Relaxed structures: Pm-3n Nb3Ge(110) on Pnma CaTiO3(100)

1 cell of Nb3Ge(110) on 1 of CaTiO3(100), with [001] along [001]; the film is strained by +5.0% and +4.5% in the plane and −3.5% along its normal. The learned potential PET-MAD placed the film on the substrate, for up to three pairs of terminations. DFT then relaxed up to 6 Å on each side of the interface, with the rest of the substrate held and the rest of the film rigid, and the same atoms of each slab alone.

The interface (14 Ca, 8 Ge, 24 Nb, 42 O and 14 Ti atoms), relaxed in r2SCAN+rVV10:
102
Lattice="5.3625 0 0 0 7.62 0 0 0 46.08" pbc="T T F"
O 3.659 0.098 6.988
O 3.658 3.716 6.984
O 0.365 1.906 7.64
Ca 2.693 5.717 7.744
Ti 5.133 0.077 7.937
Ti 5.133 3.736 7.935
O 5.293 5.716 7.865
Ca 2.589 1.908 8.06
O 1.648 4.031 9.006
O 1.648 7.401 9.006
O 4.328 0.264 9.559
O 4.329 3.547 9.559
Ca 0.031 5.715 10.392
O 2.291 1.906 10.535
Ti 2.605 3.816 10.596
Ti 2.604 7.617 10.596
O 3.076 5.715 10.692
Ca 5.276 1.905 10.919
O 1.119 4.124 11.762
O 1.119 7.306 11.763
O 3.803 0.304 12.207
O 3.803 3.506 12.207
Ca 2.637 5.715 13.125
Ti 0 0 13.35
O 0.408 1.905 13.251
Ti 0 3.81 13.35
O 4.954 5.715 13.449
Ca 2.725 1.905 13.575
O 1.559 4.114 14.492
O 1.559 7.316 14.492
O 4.24 0.304 14.929
O 4.24 3.506 14.929
Ca 0.044 5.715 15.847
O 2.273 1.905 15.973
Ti 2.681 0 16.072
Ti 2.681 3.81 16.072
O 3.089 5.715 16.171
Ca 5.319 1.905 16.296
O 1.122 4.114 17.214
O 1.122 7.316 17.214
O 3.803 0.304 17.651
O 3.803 3.506 17.651
Ca 2.637 5.715 18.569
O 0.408 1.905 18.695
Ti 0 0 18.794
Ti 0 3.81 18.794
O 4.954 5.715 18.893
Ca 2.725 1.905 19.019
O 1.569 4.09 19.964
O 1.548 7.352 19.968
O 4.227 0.322 20.369
O 4.257 3.471 20.424
Ca 0.067 5.761 21.233
Ti 2.709 3.84 21.465
Ti 2.703 7.6 21.546
O 2.309 1.922 21.609
O 3.113 5.71 21.553
Ca 5.348 1.813 21.724
O 1.107 4.222 22.725
O 1.147 7.24 22.698
O 3.861 0.169 23.111
O 3.739 3.699 23.208
Ca 2.606 5.682 23.909
O 0.291 1.946 24.131
Ca 2.703 1.916 24.136
Ti 5.325 3.937 24.193
Ti 0.045 7.585 24.375
O 4.816 5.739 24.873
O 1.787 0.009 25.33
O 1.44 3.996 25.529
Nb 0.433 2.01 26.28
Nb 3.455 7.237 26.402
Nb 5.061 4.713 27.006
Nb 2.405 4.526 27.27
Nb 1.039 7.505 27.905
Nb 3.683 1.668 27.985
Ge 0.995 2.652 28.933
Ge 3.749 6.454 28.946
Nb 1.031 5.566 29.638
Nb 3.705 3.613 29.699
Nb 2.372 0.77 30.63
Nb 5.073 0.755 30.599
Nb 1.06 3.636 31.489
Nb 3.739 5.504 31.495
Ge 3.742 2.666 32.343
Ge 1.062 6.475 32.342
Nb 1.057 1.699 33.189
Nb 3.741 7.442 33.192
Nb 2.402 4.569 34.093
Nb 5.081 4.571 34.094
Nb 3.739 1.681 35.035
Nb 1.061 7.469 35.035
Ge 1.059 2.643 35.838
Ge 3.742 6.507 35.84
Nb 3.738 3.758 36.689
Nb 1.061 5.391 36.691
Nb 2.401 0.766 37.609
Nb 5.085 0.769 37.61
Nb 1.065 3.503 38.502
Nb 3.733 5.66 38.504
Ge 3.742 2.741 39.1
Ge 1.058 6.428 39.101

The strained slab of Pm-3n Nb3Ge(110) alone (8 Ge and 24 Nb atoms), relaxed in r2SCAN+rVV10:
32
Lattice="5.3625 0 0 0 7.62 0 0 0 25.92" pbc="T T F"
Nb 1.005 1.991 6.621
Nb 3.686 7.147 6.622
Nb 2.356 4.57 7.553
Nb 5.037 4.567 7.552
Nb 3.695 1.579 8.074
Nb 1.014 7.559 8.073
Ge 1.014 2.605 9.174
Ge 3.695 6.531 9.175
Nb 3.695 3.591 9.874
Nb 1.013 5.547 9.874
Nb 2.355 0.759 10.862
Nb 5.036 0.759 10.862
Nb 1.017 3.634 11.711
Nb 3.696 5.503 11.717
Ge 3.698 2.664 12.565
Ge 1.018 6.474 12.563
Nb 1.013 1.698 13.411
Nb 3.698 7.441 13.414
Nb 2.359 4.567 14.315
Nb 5.038 4.569 14.316
Nb 3.696 1.68 15.256
Nb 1.017 7.467 15.257
Ge 1.016 2.642 16.059
Ge 3.699 6.505 16.062
Nb 3.695 3.757 16.911
Nb 1.018 5.39 16.913
Nb 2.357 0.765 17.831
Nb 5.041 0.768 17.832
Nb 1.022 3.502 18.724
Nb 3.689 5.659 18.726
Ge 3.698 2.74 19.322
Ge 1.014 6.427 19.323

The interface (14 Ca, 8 Ge, 24 Nb, 42 O and 14 Ti atoms), relaxed in r2SCAN+rVV10:
102
Lattice="5.3625 0 0 0 7.62 0 0 0 46.08" pbc="T T F"
O 3.659 0.098 6.656
O 3.658 3.716 6.652
O 0.365 1.906 7.308
Ca 2.693 5.717 7.412
O 5.293 5.716 7.533
Ti 5.133 0.077 7.605
Ti 5.133 3.736 7.603
Ca 2.589 1.908 7.728
O 1.648 4.031 8.674
O 1.648 7.401 8.674
O 4.328 0.264 9.227
O 4.329 3.547 9.227
Ca 0.031 5.715 10.06
O 2.291 1.906 10.202
Ti 2.605 3.816 10.264
Ti 2.604 7.617 10.264
O 3.076 5.715 10.36
Ca 5.276 1.905 10.587
O 1.119 4.124 11.43
O 1.119 7.306 11.431
O 3.803 0.304 11.875
O 3.803 3.506 11.875
Ca 2.637 5.715 12.793
O 0.408 1.905 12.918
Ti 0 0 13.018
Ti 0 3.81 13.018
O 4.954 5.715 13.117
Ca 2.725 1.905 13.242
O 1.559 4.114 14.16
O 1.559 7.316 14.16
O 4.24 0.304 14.597
O 4.24 3.506 14.597
Ca 0.044 5.715 15.515
O 2.273 1.905 15.64
Ti 2.681 0 15.74
Ti 2.681 3.81 15.74
O 3.089 5.715 15.839
Ca 5.319 1.905 15.964
O 1.122 4.114 16.882
O 1.122 7.316 16.882
O 3.803 0.304 17.319
O 3.803 3.506 17.319
Ca 2.637 5.715 18.237
O 0.408 1.905 18.362
Ti 0 0 18.462
Ti 0 3.81 18.462
O 4.954 5.715 18.561
Ca 2.725 1.905 18.686
O 1.564 4.074 19.611
O 1.564 7.34 19.67
O 4.229 3.507 20.025
O 4.261 0.305 20.113
Ca 0.064 5.681 20.896
Ti 2.698 3.841 21.188
Ti 2.725 7.587 21.171
O 2.349 1.873 21.253
Ca 0.032 2.011 21.281
O 3.12 5.716 21.257
O 1.106 4.109 22.263
O 1.109 7.123 22.457
O 3.833 3.645 22.782
O 3.683 0.124 22.996
O 0.349 1.82 23.579
Ca 2.671 5.689 23.673
Ti 0.007 0.017 23.828
Ca 2.635 1.991 23.817
Ti 0.043 3.833 23.926
O 4.862 5.65 24.403
O 1.759 3.981 24.759
O 0.888 7.465 25.512
Ge 4.56 2.795 26.137
Nb 5.118 5.945 26.503
Nb 2 3.498 26.683
Nb 1.01 0.877 27.349
Nb 3.678 0.914 27.733
Nb 2.368 5.581 28.289
Nb 5.074 3.897 28.435
Ge 2.306 2.836 29.323
Ge 5.03 6.598 29.271
Nb 2.305 7.53 30.031
Nb 4.991 1.857 30.054
Nb 0.984 4.734 30.994
Nb 3.666 4.728 31.019
Nb 2.34 1.84 31.879
Nb 5.023 7.592 31.873
Ge 5.025 2.811 32.725
Ge 2.342 6.622 32.727
Nb 2.342 3.779 33.576
Nb 5.02 5.655 33.573
Nb 0.996 0.915 34.447
Nb 3.69 0.917 34.447
Nb 5.024 3.753 35.439
Nb 2.34 5.633 35.409
Ge 2.342 2.825 36.18
Ge 5.023 6.646 36.158
Nb 2.34 0.084 37.049
Nb 5.024 1.73 37.245
Nb 1.011 4.776 37.889
Nb 3.672 4.785 37.89
Nb 2.334 1.881 38.733
Nb 5.022 7.263 38.833
Ge 2.338 6.659 39.458

The strained slab of Pm-3n Nb3Ge(110) alone (8 Ge and 24 Nb atoms), relaxed in r2SCAN+rVV10:
32
Lattice="5.3625 0 0 0 7.62 0 0 0 26.88" pbc="T T F"
Ge 5.027 2.825 6.692
Nb 2.347 3.435 7.375
Nb 5.02 5.713 7.477
Nb 0.997 0.97 8.321
Nb 3.707 0.967 8.321
Nb 2.355 5.565 8.979
Nb 5.036 3.913 9.127
Ge 2.353 2.872 10.005
Ge 5.035 6.638 10.012
Nb 2.352 7.556 10.748
Nb 5.032 1.89 10.76
Nb 1.017 4.726 11.731
Nb 3.69 4.726 11.731
Nb 2.353 1.846 12.594
Nb 5.037 7.598 12.589
Ge 5.038 2.817 13.441
Ge 2.356 6.628 13.443
Nb 2.355 3.785 14.291
Nb 5.033 5.661 14.289
Nb 1.009 0.921 15.163
Nb 3.703 0.923 15.163
Nb 2.353 5.639 16.125
Nb 5.037 3.759 16.155
Ge 2.356 2.831 16.896
Ge 5.036 6.652 16.874
Nb 2.354 0.09 17.765
Nb 5.038 1.736 17.961
Nb 1.025 4.782 18.605
Nb 3.686 4.792 18.606
Nb 2.347 1.887 19.449
Nb 5.035 7.269 19.549
Ge 2.352 6.665 20.174

The interface (14 Ca, 8 Ge, 24 Nb, 42 O and 14 Ti atoms), relaxed in r2SCAN+rVV10:
102
Lattice="5.3625 0 0 0 7.62 0 0 0 46.08" pbc="T T F"
O 3.659 0.098 6.844
O 3.658 3.716 6.84
O 0.365 1.906 7.496
Ca 2.693 5.717 7.6
O 5.293 5.716 7.722
Ti 5.133 0.077 7.793
Ti 5.133 3.736 7.791
Ca 2.589 1.908 7.916
O 1.648 4.031 8.863
O 1.648 7.401 8.863
O 4.328 0.264 9.415
O 4.329 3.547 9.415
Ca 0.031 5.715 10.248
O 2.291 1.906 10.391
Ti 2.605 3.816 10.452
O 3.076 5.715 10.549
Ti 2.604 7.617 10.452
Ca 5.276 1.905 10.776
O 1.119 4.124 11.619
O 1.119 7.306 11.619
O 3.803 0.304 12.063
O 3.803 3.506 12.063
Ca 2.637 5.715 12.981
O 0.408 1.905 13.107
Ti 0 0 13.206
Ti 0 3.81 13.206
O 4.954 5.715 13.305
Ca 2.725 1.905 13.431
O 1.559 4.114 14.348
O 1.559 7.316 14.348
O 4.24 0.304 14.785
O 4.24 3.506 14.785
Ca 0.044 5.715 15.703
O 2.273 1.905 15.829
Ti 2.681 0 15.928
Ti 2.681 3.81 15.928
O 3.089 5.715 16.027
Ca 5.319 1.905 16.153
O 1.122 4.114 17.071
O 1.122 7.316 17.071
O 3.803 0.304 17.508
O 3.803 3.506 17.508
Ca 2.637 5.715 18.425
O 0.408 1.905 18.551
Ti 0 0 18.65
Ti 0 3.81 18.65
O 4.954 5.715 18.749
Ca 2.725 1.905 18.875
O 1.55 4.086 19.812
O 1.578 7.345 19.787
O 4.226 3.506 20.234
O 4.245 0.333 20.258
Ca 0.047 5.64 21.069
Ti 2.734 7.599 21.339
O 2.302 1.897 21.409
Ti 2.668 3.808 21.423
O 3.09 5.721 21.42
Ca 5.327 1.997 21.603
O 1.017 7.235 22.436
O 1.113 4.15 22.528
O 3.748 0.166 23.029
O 3.836 3.642 23.018
Ca 2.725 5.669 23.797
O 0.278 1.848 23.957
Ti 0.1 7.588 23.957
Ca 2.652 1.901 24.217
Ti 0.032 3.874 24.267
O 4.89 5.786 24.699
O 1.724 7.396 24.921
O 1.772 3.958 25.025
Ge 4.449 3.061 26.575
Ge 2.087 6.965 26.667
Nb 1.714 3.762 27.01
Nb 4.65 6.009 27.017
Nb 0.428 1.172 28.103
Nb 3.103 1.252 28.139
Nb 4.307 4.143 28.943
Nb 1.613 5.804 28.899
Ge 1.712 3.107 29.809
Ge 4.396 6.889 29.76
Nb 1.738 0.203 30.572
Nb 4.436 2.128 30.593
Nb 0.36 4.991 31.512
Nb 3.039 4.993 31.512
Nb 4.38 0.248 32.411
Nb 1.697 2.116 32.417
Ge 4.382 3.087 33.263
Ge 1.699 6.898 33.265
Nb 1.699 4.055 34.114
Nb 4.377 5.931 34.111
Nb 0.359 1.181 34.991
Nb 3.04 1.183 34.99
Nb 4.38 4.022 35.964
Nb 1.697 5.967 35.968
Ge 1.699 3.066 36.657
Ge 4.38 6.923 36.658
Nb 1.696 0.366 37.791
Nb 4.38 2.008 37.793
Nb 0.352 4.988 38.321
Nb 3.038 4.999 38.323
Nb 4.372 0.002 39.23
Nb 1.69 2.376 39.228

The strained slab of Pm-3n Nb3Ge(110) alone (8 Ge and 24 Nb atoms), relaxed in r2SCAN+rVV10:
32
Lattice="5.3625 0 0 0 7.62 0 0 0 25.92" pbc="T T F"
Ge 4.452 3.199 6.612
Ge 1.77 6.731 6.613
Nb 1.771 3.901 7.209
Nb 4.451 6.028 7.208
Nb 0.43 1.154 8.037
Nb 3.11 1.154 8.037
Nb 4.451 4.146 9.041
Nb 1.768 5.782 9.04
Ge 1.769 3.014 9.861
Ge 4.451 6.913 9.859
Nb 1.771 0.211 10.662
Nb 4.449 2.096 10.663
Nb 0.43 4.963 11.606
Nb 3.109 4.965 11.606
Nb 4.451 0.22 12.505
Nb 1.767 2.088 12.511
Ge 4.452 3.059 13.357
Ge 1.77 6.87 13.359
Nb 1.769 4.027 14.208
Nb 4.447 5.903 14.205
Nb 0.43 1.153 15.085
Nb 3.111 1.155 15.084
Nb 4.45 3.994 16.058
Nb 1.768 5.939 16.062
Ge 1.769 3.038 16.752
Ge 4.451 6.895 16.753
Nb 1.767 0.338 17.886
Nb 4.45 1.98 17.887
Nb 0.423 4.96 18.416
Nb 3.109 4.971 18.417
Nb 1.76 2.348 19.322
Nb 4.442 7.594 19.324
